Relaxed surfaces of SiMn2Co3 (P-3m1)

Miller indices refer to the conventional cell with roughly a = 4.0 Å, c = 4.9 Å. A slab's termination, or an adsorbate's site, needn't be the most stable one. Unless it was free, the lattice is the bulk crystal's, which may come from another functional.

A (10-12) slab (15 Co, 10 Mn and 5 Si atoms, net moment 52 μB), relaxed in r2SCAN:
30
Lattice="3.9664 0 0 0 8.4244 0 0 0 22.258" pbc="T T F"
Co 0 1.446 7.083
Mn 1.983 2.884 7.143
Co 0 4.298 7.149
Co 0 6.902 7.107
Mn 1.983 8.357 7.091
Si 1.983 5.615 7.3
Mn 0 0.03 9.088
Co 1.983 1.429 9.11
Si 0 2.815 9.135
Co 1.983 4.207 9.158
Mn 0 5.622 9.153
Co 1.983 7.043 9.156
Si 1.983 0.021 11.129
Co 0 1.398 11.11
Mn 1.983 2.8 11.104
Co 0 4.233 11.129
Co 0 7.067 11.148
Mn 1.983 5.665 11.154
Co 1.983 1.423 13.102
Mn 0 2.843 13.105
Co 1.983 4.259 13.1
Si 0 5.65 13.123
Co 1.983 7.037 13.148
Mn 0 0.011 13.17
Si 1.983 2.851 14.958
Co 0 4.167 15.109
Mn 1.983 5.582 15.115
Mn 1.983 0.109 15.167
Co 0 1.563 15.151
Co 0 7.02 15.175

A (10-12) slab with H2O added as an adsorbate (30 Co, 2 H, 20 Mn, 1 O and 10 Si atoms, net moment 103.6 μB), relaxed in r2SCAN with the first 36 atoms held:
63
Lattice="7.9328 0 0 0 8.4244 0 0 0 22.258" pbc="T T F"
Co 0 1.446 5.833
Co 3.966 1.446 5.833
Mn 1.983 8.357 5.841
Mn 5.95 8.357 5.841
Mn 1.983 2.884 5.893
Mn 5.95 2.884 5.893
Co 0 4.298 5.899
Co 3.966 4.298 5.899
Co 0 6.902 5.857
Co 3.966 6.902 5.857
Si 1.983 5.615 6.05
Si 5.95 5.615 6.05
Mn 0 0.03 7.838
Mn 3.966 0.03 7.838
Co 1.983 1.429 7.86
Co 5.95 1.429 7.86
Si 0 2.815 7.885
Si 3.966 2.815 7.885
Co 1.983 4.207 7.908
Co 5.95 4.207 7.908
Mn 0 5.622 7.903
Mn 3.966 5.622 7.903
Co 1.983 7.043 7.906
Co 5.95 7.043 7.906
Si 1.983 0.021 9.879
Si 5.95 0.021 9.879
Co 0 1.398 9.86
Co 3.966 1.398 9.86
Mn 1.983 2.8 9.854
Mn 5.95 2.8 9.854
Co 0 4.233 9.879
Co 3.966 4.233 9.879
Mn 1.983 5.665 9.904
Mn 5.95 5.665 9.904
Co 0 7.067 9.898
Co 3.966 7.067 9.898
Co 5.949 1.423 11.847
Co 1.983 4.256 11.841
Co 5.95 4.263 11.848
Mn 0.002 0.013 11.922
Mn 3.964 0.013 11.921
Co 1.983 1.415 11.866
Mn -0.001 2.844 11.853
Mn 3.967 2.844 11.851
Si 0 5.651 11.866
Si 3.966 5.65 11.865
Co 1.983 7.044 11.906
Co 5.949 7.036 11.889
Si 1.983 2.854 13.7
Si 5.949 2.858 13.703
Mn 1.981 5.574 13.849
Mn 5.947 0.105 13.909
Co 3.982 1.573 13.888
Co 7.917 1.567 13.893
Co 0.001 4.171 13.865
Co 3.964 4.173 13.861
Mn 5.95 5.581 13.867
Co 3.975 7.01 13.9
Co 7.924 7.014 13.903
Mn 1.984 0.125 13.995
O 2.083 8.207 16.185
H 2.991 7.948 16.399
H 1.512 7.492 16.499

A (10-12) slab with NH3 added as an adsorbate (30 Co, 3 H, 20 Mn, 1 N and 10 Si atoms, net moment 102.5 μB), relaxed in r2SCAN with the first 36 atoms held:
64
Lattice="7.9328 0 0 0 8.4244 0 0 0 22.258" pbc="T T F"
Co 0 1.446 5.833
Co 3.966 1.446 5.833
Mn 1.983 8.357 5.841
Mn 5.95 8.357 5.841
Mn 1.983 2.884 5.893
Mn 5.95 2.884 5.893
Co 0 4.298 5.899
Co 3.966 4.298 5.899
Co 0 6.902 5.857
Co 3.966 6.902 5.857
Si 1.983 5.615 6.05
Si 5.95 5.615 6.05
Mn 0 0.03 7.838
Mn 3.966 0.03 7.838
Co 1.983 1.429 7.86
Co 5.95 1.429 7.86
Si 0 2.815 7.885
Si 3.966 2.815 7.885
Co 1.983 4.207 7.908
Co 5.95 4.207 7.908
Mn 0 5.622 7.903
Mn 3.966 5.622 7.903
Co 1.983 7.043 7.906
Co 5.95 7.043 7.906
Si 1.983 0.021 9.879
Si 5.95 0.021 9.879
Co 0 1.398 9.86
Co 3.966 1.398 9.86
Mn 1.983 2.8 9.854
Mn 5.95 2.8 9.854
Co 0 4.233 9.879
Co 3.966 4.233 9.879
Mn 1.983 5.665 9.904
Mn 5.95 5.665 9.904
Co 0 7.067 9.898
Co 3.966 7.067 9.898
Co 5.95 1.422 11.844
Co 1.983 4.26 11.844
Co 5.95 4.261 11.846
Mn 0.001 0.014 11.919
Mn 3.965 0.014 11.919
Co 1.983 1.406 11.87
Mn 0.002 2.844 11.853
Mn 3.965 2.844 11.853
Si 3.968 5.654 11.873
Si 7.932 5.654 11.873
Co 1.983 7.049 11.899
Co 5.95 7.036 11.866
Si 1.984 2.852 13.686
Si 5.95 2.854 13.687
Mn 5.95 0.072 13.913
Co 3.979 1.563 13.881
Co 7.92 1.563 13.88
Co 0.008 4.165 13.866
Co 3.96 4.166 13.865
Mn 1.984 5.604 13.857
Mn 5.95 5.605 13.866
Co 4.008 7.016 13.88
Co 7.893 7.017 13.88
Mn 1.983 0.087 14.013
N 1.976 8.33 16.177
H 1.189 7.783 16.515
H 2.833 7.908 16.522
H 1.902 0.835 16.581

A (10-12) slab with NH3 added as an adsorbate (30 Co, 3 H, 20 Mn, 1 N and 10 Si atoms, net moment 102.8 μB), relaxed in r2SCAN with the first 36 atoms held:
64
Lattice="7.9328 0 0 0 8.4244 0 0 0 22.258" pbc="T T F"
Co 0 1.446 5.833
Co 3.966 1.446 5.833
Mn 1.983 8.357 5.841
Mn 5.95 8.357 5.841
Mn 1.983 2.884 5.893
Mn 5.95 2.884 5.893
Co 0 4.298 5.899
Co 3.966 4.298 5.899
Co 0 6.902 5.857
Co 3.966 6.902 5.857
Si 1.983 5.615 6.05
Si 5.95 5.615 6.05
Mn 0 0.03 7.838
Mn 3.966 0.03 7.838
Co 1.983 1.429 7.86
Co 5.95 1.429 7.86
Si 0 2.815 7.885
Si 3.966 2.815 7.885
Co 1.983 4.207 7.908
Co 5.95 4.207 7.908
Mn 0 5.622 7.903
Mn 3.966 5.622 7.903
Co 1.983 7.043 7.906
Co 5.95 7.043 7.906
Si 1.983 0.021 9.879
Si 5.95 0.021 9.879
Co 0 1.398 9.86
Co 3.966 1.398 9.86
Mn 1.983 2.8 9.854
Mn 5.95 2.8 9.854
Co 0 4.233 9.879
Co 3.966 4.233 9.879
Mn 1.983 5.665 9.904
Mn 5.95 5.665 9.904
Co 0 7.067 9.898
Co 3.966 7.067 9.898
Co 1.984 4.262 11.839
Mn 3.966 0.014 11.915
Mn 7.931 0.019 11.924
Co 1.982 1.424 11.858
Co 5.952 1.423 11.861
Mn 0 2.835 11.88
Mn 3.968 2.846 11.851
Co 5.951 4.268 11.851
Si 0.003 5.656 11.862
Si 3.962 5.654 11.873
Co 1.984 7.04 11.869
Co 5.947 7.036 11.887
Si 1.989 2.867 13.678
Si 5.946 2.862 13.685
Co 0.006 4.19 13.847
Mn 1.983 0.071 13.909
Mn 5.944 0.062 13.906
Co 3.982 1.556 13.896
Co 3.956 4.162 13.853
Mn 1.991 5.606 13.859
Mn 5.941 5.61 13.873
Co 0.038 6.999 13.876
Co 3.928 7.022 13.901
Co 7.922 1.562 14.044
N 0.188 1.485 16.142
H 0.464 0.577 16.5
H 7.213 1.712 16.534
H 0.85 2.177 16.475

A (10-12) slab (30 Co, 20 Mn and 10 Si atoms, net moment 102.7 μB), relaxed in r2SCAN with the first 36 atoms held:
60
Lattice="7.9328 0 0 0 8.4244 0 0 0 22.258" pbc="T T F"
Co 0 1.446 5.833
Co 3.966 1.446 5.833
Mn 1.983 8.357 5.841
Mn 5.95 8.357 5.841
Mn 1.983 2.884 5.893
Mn 5.95 2.884 5.893
Co 0 4.298 5.899
Co 3.966 4.298 5.899
Co 0 6.902 5.857
Co 3.966 6.902 5.857
Si 1.983 5.615 6.05
Si 5.95 5.615 6.05
Mn 0 0.03 7.838
Mn 3.966 0.03 7.838
Co 1.983 1.429 7.86
Co 5.95 1.429 7.86
Si 0 2.815 7.885
Si 3.966 2.815 7.885
Co 1.983 4.207 7.908
Co 5.95 4.207 7.908
Mn 0 5.622 7.903
Mn 3.966 5.622 7.903
Co 1.983 7.043 7.906
Co 5.95 7.043 7.906
Si 1.983 0.021 9.879
Si 5.95 0.021 9.879
Co 0 1.398 9.86
Co 3.966 1.398 9.86
Mn 1.983 2.8 9.854
Mn 5.95 2.8 9.854
Co 0 4.233 9.879
Co 3.966 4.233 9.879
Mn 1.983 5.665 9.904
Mn 5.95 5.665 9.904
Co 0 7.067 9.898
Co 3.966 7.067 9.898
Co 5.95 4.26 11.846
Mn -0.001 0.014 11.918
Mn 3.967 0.014 11.919
Co 1.983 1.42 11.855
Co 5.95 1.422 11.851
Mn 0.001 2.845 11.857
Mn 3.965 2.845 11.857
Co 1.983 4.267 11.855
Si 3.969 5.654 11.875
Si 7.93 5.654 11.875
Co 1.983 7.038 11.888
Co 5.95 7.037 11.871
Si 1.984 2.852 13.693
Si 5.95 2.853 13.69
Mn 1.983 0.075 13.925
Mn 5.95 0.076 13.926
Co 0.002 1.56 13.897
Co 3.964 1.56 13.898
Co 0.003 4.167 13.859
Co 3.964 4.168 13.858
Mn 1.984 5.615 13.878
Mn 5.95 5.607 13.864
Co 4.003 7.017 13.891
Co 7.897 7.018 13.891
